Relaxed structures from a DFT study of these cases:
- F in place of one Ni atom in the top plane of the Ni-terminated δ-Ni2Si(100) surface; axes b < a < c
- F in place of one Ni atom 0.7 Å below the Ni-terminated δ-Ni2Si(100) surface; axes b < a < c
- F in place of one Ni atom 3.8 Å below the Ni-terminated δ-Ni2Si(100) surface; axes b < a < c
- F in place of one Ni atom 4.4 Å below the Ni-terminated δ-Ni2Si(100) surface; axes b < a < c

They can include metastable forms, forms that only their symmetry keeps from distorting, and reference structures, such as a clean host or a free molecule. Many lattices were held, and may come from another functional. Learned potentials proposed many of the starting structures, and made any amorphous part.

A slab (1 F, 39 Ni and 20 Si atoms), relaxed in rev-vdW-DF2 with the first 24 atoms held:
60
Lattice="7.9554 0 0 -3.4654 6.5672 0 0 0 25.6" pbc="T T F"
Ni 0.833 1.489 5.5
Ni -0.9 4.773 5.5
Ni 3.056 2.662 6.145
Ni 1.323 5.945 6.145
Si 6.811 0.446 6.372
Si 5.078 3.729 6.372
Si 2.833 0.446 6.732
Si 1.101 3.729 6.732
Ni -0.922 2.662 6.958
Ni -2.655 5.945 6.958
Ni 4.811 1.489 7.603
Ni 3.078 4.773 7.603
Ni 1.412 1.794 8.006
Ni -0.321 5.078 8.006
Ni 7.145 0.622 8.652
Ni 5.412 3.905 8.652
Si 3.39 2.838 8.878
Si 1.657 6.122 8.878
Si -0.588 2.838 9.238
Si -2.321 6.122 9.238
Ni 3.167 0.622 9.464
Ni 1.434 3.905 9.464
Ni 5.39 1.794 10.109
Ni 3.657 5.078 10.109
Ni 0.81 1.481 10.529
Ni -0.92 4.758 10.529
Ni 3.045 2.651 11.142
Ni 1.308 5.944 11.142
Si 6.802 0.445 11.408
Si 5.073 3.722 11.408
Si 2.817 0.438 11.743
Si 1.082 3.72 11.75
Ni -0.922 2.662 12.03
Ni -2.665 5.94 12.012
Ni 4.802 1.485 12.595
Ni 3.058 4.762 12.559
Ni 1.38 1.75 13.024
Ni -0.376 5.077 13.024
Ni 7.129 0.632 13.689
Ni 5.412 3.887 13.689
Si 3.375 2.828 13.843
Si 1.64 6.116 13.842
Si -0.634 2.814 14.348
Si -2.359 6.102 14.306
Ni 3.146 0.612 14.448
Ni 1.385 3.88 14.374
Ni 3.568 5.033 14.993
Ni 5.337 1.767 15.174
Ni 0.944 1.546 15.592
Ni -0.79 4.831 15.593
Ni 3.072 2.616 16.07
Ni 1.294 5.984 16.07
Si 6.745 0.416 16.581
Si 5.016 3.692 16.581
Ni -2.689 5.927 16.624
Ni -0.907 2.669 16.72
Si 1.153 3.757 16.737
Si 2.817 0.436 16.822
Ni 3.089 4.779 17.334
F 3.052 0.561 18.44

A slab (1 F, 39 Ni and 20 Si atoms), relaxed in rev-vdW-DF2 with the first 24 atoms held:
60
Lattice="7.9554 0 0 -3.4654 6.5672 0 0 0 25.6" pbc="T T F"
Ni 0.833 1.489 5.5
Ni -0.9 4.773 5.5
Ni 3.056 2.662 6.145
Ni 1.323 5.945 6.145
Si 6.811 0.446 6.372
Si 5.078 3.729 6.372
Si 2.833 0.446 6.732
Si 1.101 3.729 6.732
Ni -0.922 2.662 6.958
Ni -2.655 5.945 6.958
Ni 4.811 1.489 7.603
Ni 3.078 4.773 7.603
Ni 1.412 1.794 8.006
Ni -0.321 5.078 8.006
Ni 7.145 0.622 8.652
Ni 5.412 3.905 8.652
Si 3.39 2.838 8.878
Si 1.657 6.122 8.878
Si -0.588 2.838 9.238
Si -2.321 6.122 9.238
Ni 3.167 0.622 9.464
Ni 1.434 3.905 9.464
Ni 5.39 1.794 10.109
Ni 3.657 5.078 10.109
Ni 0.827 1.486 10.522
Ni -0.91 4.768 10.521
Ni 3.06 2.656 11.143
Ni 1.321 5.949 11.142
Si 6.816 0.448 11.377
Si 5.08 3.729 11.401
Si 1.097 3.727 11.746
Si 2.837 0.442 11.756
Ni -0.916 2.668 12.006
Ni -2.648 5.945 12.011
Ni 4.819 1.489 12.611
Ni 3.063 4.764 12.574
Ni 1.389 1.776 13.014
Ni -0.351 5.063 13.018
Ni 7.141 0.622 13.633
Ni 5.415 3.887 13.683
Si 3.386 2.834 13.881
Si 1.673 6.123 13.906
Si -0.636 2.796 14.318
Si -2.38 6.112 14.321
Ni 3.158 0.603 14.397
Ni 1.388 3.889 14.414
Ni 3.582 5.024 15.012
Ni 5.375 1.711 15.204
Ni 0.945 1.562 15.536
Ni -0.858 4.832 15.559
Ni 3.09 2.566 16.116
Ni 1.28 5.963 16.149
Si 5.046 3.735 16.502
Ni -0.873 2.678 16.649
Si 2.77 0.391 16.679
Ni -2.784 6.01 16.683
Si 1.156 3.733 16.767
Si 6.561 0.445 17.077
Ni 3.101 4.713 17.341
F 6.342 1.041 18.62

A slab (1 F, 39 Ni and 20 Si atoms), relaxed in rev-vdW-DF2 with the first 24 atoms held:
60
Lattice="7.9554 0 0 -3.4654 6.5672 0 0 0 25.6" pbc="T T F"
Ni 0.833 1.489 5.5
Ni -0.9 4.773 5.5
Ni 3.056 2.662 6.145
Ni 1.323 5.945 6.145
Si 6.811 0.446 6.372
Si 5.078 3.729 6.372
Si 2.833 0.446 6.732
Si 1.101 3.729 6.732
Ni -0.922 2.662 6.958
Ni -2.655 5.945 6.958
Ni 4.811 1.489 7.603
Ni 3.078 4.773 7.603
Ni 1.412 1.794 8.006
Ni -0.321 5.078 8.006
Ni 7.145 0.622 8.652
Ni 5.412 3.905 8.652
Si 3.39 2.838 8.878
Si 1.657 6.122 8.878
Si -0.588 2.838 9.238
Si -2.321 6.122 9.238
Ni 3.167 0.622 9.464
Ni 1.434 3.905 9.464
Ni 5.39 1.794 10.109
Ni 3.657 5.078 10.109
Ni 0.832 1.502 10.525
Ni -0.89 4.764 10.525
Ni 3.062 2.668 11.144
Ni 1.332 5.946 11.143
Si 6.812 0.456 11.38
Si 5.088 3.725 11.381
Si 2.839 0.449 11.747
Si 1.112 3.735 11.758
Ni -2.643 5.952 11.943
Ni -0.901 2.673 12.027
Ni 4.792 1.479 12.587
Ni 3.085 4.776 12.611
Ni 1.424 1.796 13.041
Ni -0.312 5.087 13.041
Ni 7.15 0.638 13.633
Ni 5.429 3.901 13.634
Si 3.414 2.837 13.931
Si 1.67 6.142 13.93
Si -2.333 6.116 14.203
Si -0.59 2.837 14.345
Ni 1.444 3.911 14.464
Ni 3.112 0.592 14.557
Ni 5.343 1.77 15.007
Ni 3.739 5.121 15.104
Ni 0.843 1.374 15.593
Ni -0.989 4.846 15.593
Ni 2.951 2.607 16.157
Ni 1.218 5.89 16.157
Si 6.767 0.38 16.611
Si 5 3.73 16.611
Ni -0.949 2.647 16.68
Si 1.05 3.702 16.799
Si 2.835 0.447 16.936
Ni 4.84 1.505 17.344
Ni 3.053 4.759 17.375
F 2.024 0.017 18.293

A slab (1 F, 39 Ni and 20 Si atoms), relaxed in rev-vdW-DF2 with the first 24 atoms held:
60
Lattice="7.9554 0 0 -3.4654 6.5672 0 0 0 25.6" pbc="T T F"
Ni 0.833 1.489 5.5
Ni -0.9 4.773 5.5
Ni 3.056 2.662 6.145
Ni 1.323 5.945 6.145
Si 6.811 0.446 6.372
Si 5.078 3.729 6.372
Si 2.833 0.446 6.732
Si 1.101 3.729 6.732
Ni -0.922 2.662 6.958
Ni -2.655 5.945 6.958
Ni 4.811 1.489 7.603
Ni 3.078 4.773 7.603
Ni 1.412 1.794 8.006
Ni -0.321 5.078 8.006
Ni 7.145 0.622 8.652
Ni 5.412 3.905 8.652
Si 3.39 2.838 8.878
Si 1.657 6.122 8.878
Si -0.588 2.838 9.238
Si -2.321 6.122 9.238
Ni 3.167 0.622 9.464
Ni 1.434 3.905 9.464
Ni 5.39 1.794 10.109
Ni 3.657 5.078 10.109
Ni 0.834 1.507 10.519
Ni -0.876 4.769 10.521
Ni 3.063 2.672 11.149
Ni 1.336 5.947 11.153
Si 5.102 3.727 11.344
Si 6.817 0.462 11.39
Si 2.845 0.451 11.759
Si 1.119 3.736 11.759
Ni -2.642 5.955 11.916
Ni -0.89 2.671 12.027
Ni 4.809 1.495 12.572
Ni 3.104 4.791 12.616
Ni 1.399 1.795 13.042
Ni -0.323 5.063 13.056
Ni 5.437 3.888 13.585
Ni 7.148 0.637 13.672
Si 3.425 2.857 13.909
Si 1.676 6.14 13.872
Si -2.331 6.113 14.157
Ni 3.125 0.621 14.447
Si -0.599 2.862 14.363
Ni 1.458 3.905 14.436
Ni 5.321 1.761 15.003
Ni 3.851 5.046 15.18
Ni 0.852 1.324 15.647
Ni -1.155 4.892 15.692
Ni 1.156 5.863 16.044
Ni 2.993 2.705 16.146
Si 6.701 0.37 16.499
Ni -1.002 2.618 16.672
Si 0.969 3.684 16.744
Si 2.798 0.488 16.754
Si 4.986 3.748 16.865
Ni 4.782 1.422 17.34
Ni 2.813 4.854 17.433
F 4.748 4.532 18.377

A slab (1 F, 39 Ni and 20 Si atoms), relaxed in rev-vdW-DF2 with the first 24 atoms held:
60
Lattice="7.9554 0 0 -3.4654 6.5672 0 0 0 25.6" pbc="T T F"
Ni 0.833 1.489 5.5
Ni -0.9 4.773 5.5
Ni 3.056 2.662 6.145
Ni 1.323 5.945 6.145
Si 6.811 0.446 6.372
Si 5.078 3.729 6.372
Si 2.833 0.446 6.732
Si 1.101 3.729 6.732
Ni -0.922 2.662 6.958
Ni -2.655 5.945 6.958
Ni 4.811 1.489 7.603
Ni 3.078 4.773 7.603
Ni 1.412 1.794 8.006
Ni -0.321 5.078 8.006
Ni 7.145 0.622 8.652
Ni 5.412 3.905 8.652
Si 3.39 2.838 8.878
Si 1.657 6.122 8.878
Si -0.588 2.838 9.238
Si -2.321 6.122 9.238
Ni 3.167 0.622 9.464
Ni 1.434 3.905 9.464
Ni 5.39 1.794 10.109
Ni 3.657 5.078 10.109
Ni 0.846 1.496 10.517
Ni -0.939 4.751 10.551
Ni 1.285 5.926 11.099
Ni 3.078 2.674 11.186
Si 6.802 0.441 11.351
Si 5.09 3.735 11.49
Si 2.813 0.415 11.74
Si 1.064 3.73 11.74
Ni -0.925 2.653 12.024
Ni -2.664 5.948 12.023
Ni 4.796 1.41 12.544
Ni 3.005 4.804 12.543
Ni 1.405 1.791 13.005
Ni -0.406 5.033 13.09
Ni 7.198 0.649 13.574
Si 3.412 2.85 13.797
Si 1.674 6.13 13.897
Si -0.58 2.845 14.321
F 4.895 3.632 14.301
Si -2.309 6.122 14.321
Ni 3.194 0.664 14.452
Ni 1.485 3.903 14.451
Ni 5.52 1.565 15.102
Ni 3.542 5.314 15.102
Ni 0.906 1.526 15.58
Ni -0.778 4.835 15.59
Ni 3.057 2.661 16.135
Ni 1.301 5.933 16.165
Ni -0.953 2.684 16.738
Ni -2.653 5.905 16.737
Si 2.828 0.458 16.778
Si 1.109 3.715 16.777
Si 6.766 0.421 16.857
Si 5.007 3.69 17.117
Ni 4.787 1.473 17.453
Ni 3.053 4.76 17.453

A slab (1 F, 39 Ni and 20 Si atoms), relaxed in rev-vdW-DF2 with the first 24 atoms held:
60
Lattice="7.9554 0 0 -3.4654 6.5672 0 0 0 25.6" pbc="T T F"
Ni 0.833 1.489 5.5
Ni -0.9 4.773 5.5
Ni 3.056 2.662 6.145
Ni 1.323 5.945 6.145
Si 6.811 0.446 6.372
Si 5.078 3.729 6.372
Si 2.833 0.446 6.732
Si 1.101 3.729 6.732
Ni -0.922 2.662 6.958
Ni -2.655 5.945 6.958
Ni 4.811 1.489 7.603
Ni 3.078 4.773 7.603
Ni 1.412 1.794 8.006
Ni -0.321 5.078 8.006
Ni 7.145 0.622 8.652
Ni 5.412 3.905 8.652
Si 3.39 2.838 8.878
Si 1.657 6.122 8.878
Si -0.588 2.838 9.238
Si -2.321 6.122 9.238
Ni 3.167 0.622 9.464
Ni 1.434 3.905 9.464
Ni 5.39 1.794 10.109
Ni 3.657 5.078 10.109
Ni 0.839 1.511 10.502
Ni -0.936 4.741 10.55
Ni 1.311 5.934 11.119
Ni 3.07 2.654 11.16
Si 6.8 0.446 11.365
Si 5.082 3.726 11.52
Si 2.832 0.415 11.745
Si 1.077 3.711 11.73
Ni -2.663 5.972 11.95
Ni -0.922 2.646 12.046
Ni 4.806 1.464 12.578
Ni 3.036 4.748 12.573
Ni 1.386 1.763 12.996
Ni -0.329 5.038 13.044
Ni 7.174 0.599 13.612
Si 3.386 2.788 13.815
Si 1.66 6.114 13.897
Si -0.606 2.788 14.337
F 5.301 4.31 14.341
Si -2.347 6.063 14.269
Ni 3.138 0.563 14.446
Ni 1.435 3.857 14.436
Ni 5.381 1.671 15.034
Ni 3.442 5.218 15.125
Ni 0.944 1.475 15.569
Ni -0.704 4.806 15.673
Ni 3.133 2.666 16.072
Ni 1.318 5.922 16.178
Ni -0.938 2.628 16.708
Si 6.768 0.389 16.843
Si 2.839 0.461 16.781
Si 1.15 3.654 16.768
Ni -2.646 5.905 16.765
Si 5.037 3.663 17.077
Ni 4.81 1.451 17.448
Ni 3.075 4.723 17.473

A slab (1 F, 39 Ni and 20 Si atoms), relaxed in rev-vdW-DF2 with the first 24 atoms held:
60
Lattice="7.9554 0 0 -3.4654 6.5672 0 0 0 25.6" pbc="T T F"
Ni 0.833 1.489 5.5
Ni -0.9 4.773 5.5
Ni 3.056 2.662 6.145
Ni 1.323 5.945 6.145
Si 6.811 0.446 6.372
Si 5.078 3.729 6.372
Si 2.833 0.446 6.732
Si 1.101 3.729 6.732
Ni -0.922 2.662 6.958
Ni -2.655 5.945 6.958
Ni 4.811 1.489 7.603
Ni 3.078 4.773 7.603
Ni 1.412 1.794 8.006
Ni -0.321 5.078 8.006
Ni 7.145 0.622 8.652
Ni 5.412 3.905 8.652
Si 3.39 2.838 8.878
Si 1.657 6.122 8.878
Si -0.588 2.838 9.238
Si -2.321 6.122 9.238
Ni 3.167 0.622 9.464
Ni 1.434 3.905 9.464
Ni 5.39 1.794 10.109
Ni 3.657 5.078 10.109
Ni 0.825 1.494 10.539
Ni -0.894 4.763 10.497
Ni 1.361 5.962 11.073
Ni 3.076 2.661 11.151
Si 6.793 0.481 11.41
Si 5.1 3.754 11.418
Si 2.838 0.414 11.758
Si 1.102 3.748 11.769
Ni -2.737 5.99 12.025
Ni -0.896 2.696 12.068
Ni 4.812 1.477 12.611
Ni 3 4.799 12.623
Ni 1.428 1.784 13.046
F -0.417 5.658 12.967
Ni 7.164 0.695 13.687
Ni 5.382 3.953 13.679
Si 3.38 2.844 13.925
Si 1.756 6.196 14.042
Si -0.67 2.874 14.401
Ni 1.381 3.917 14.463
Si -2.453 6.127 14.459
Ni 3.11 0.631 14.598
Ni 5.314 1.811 15.091
Ni 3.584 5.05 15.108
Ni 0.878 1.574 15.593
Ni -0.97 4.792 15.727
Ni 3.017 2.68 16.165
Ni 1.195 5.919 16.195
Ni -0.988 2.598 16.814
Si 1.038 3.713 16.795
Ni -2.78 6.003 16.845
Si 6.606 0.382 16.921
Si 2.744 0.476 16.876
Si 4.981 3.722 16.911
Ni 4.706 1.497 17.493
Ni 2.982 4.745 17.487

A slab (1 F, 39 Ni and 20 Si atoms), relaxed in rev-vdW-DF2 with the first 24 atoms held:
60
Lattice="7.9554 0 0 -3.4654 6.5672 0 0 0 25.6" pbc="T T F"
Ni 0.833 1.489 5.5
Ni -0.9 4.773 5.5
Ni 3.056 2.662 6.145
Ni 1.323 5.945 6.145
Si 6.811 0.446 6.372
Si 5.078 3.729 6.372
Si 2.833 0.446 6.732
Si 1.101 3.729 6.732
Ni -0.922 2.662 6.958
Ni -2.655 5.945 6.958
Ni 4.811 1.489 7.603
Ni 3.078 4.773 7.603
Ni 1.412 1.794 8.006
Ni -0.321 5.078 8.006
Ni 7.145 0.622 8.652
Ni 5.412 3.905 8.652
Si 3.39 2.838 8.878
Si 1.657 6.122 8.878
Si -0.588 2.838 9.238
Si -2.321 6.122 9.238
Ni 3.167 0.622 9.464
Ni 1.434 3.905 9.464
Ni 5.39 1.794 10.109
Ni 3.657 5.078 10.109
Ni 0.791 1.468 10.546
Ni -0.911 4.767 10.568
Ni 3.057 2.663 11.123
Ni 1.314 5.942 11.09
Si 6.778 0.43 11.42
Si 5.086 3.734 11.438
Si 2.784 0.44 11.72
Si 1.069 3.695 11.725
Ni -0.929 2.642 12.088
Ni -2.681 5.952 12.086
Ni 4.741 1.451 12.614
Ni 2.999 4.74 12.618
Ni 1.362 1.765 13.059
F 0.116 5.346 13.361
Ni 7.075 0.59 13.682
Ni 5.367 3.885 13.705
Si 3.351 2.817 13.971
Si 1.614 6.099 14.009
Si -0.732 2.751 14.435
Si -2.483 6.058 14.435
Ni 2.993 0.644 14.607
Ni 1.357 3.756 14.591
Ni 5.243 1.703 15.104
Ni 3.501 5.01 15.107
Ni 0.789 1.471 15.644
Ni -1.027 4.711 15.766
Ni 2.944 2.606 16.23
Ni 1.152 5.86 16.207
Ni -1.065 2.539 16.838
Ni -2.84 5.905 16.84
Si 6.567 0.321 16.943
Si 2.693 0.383 16.891
Si 0.965 3.657 16.879
Si 4.901 3.64 16.959
Ni 4.651 1.414 17.519
Ni 2.921 4.69 17.519
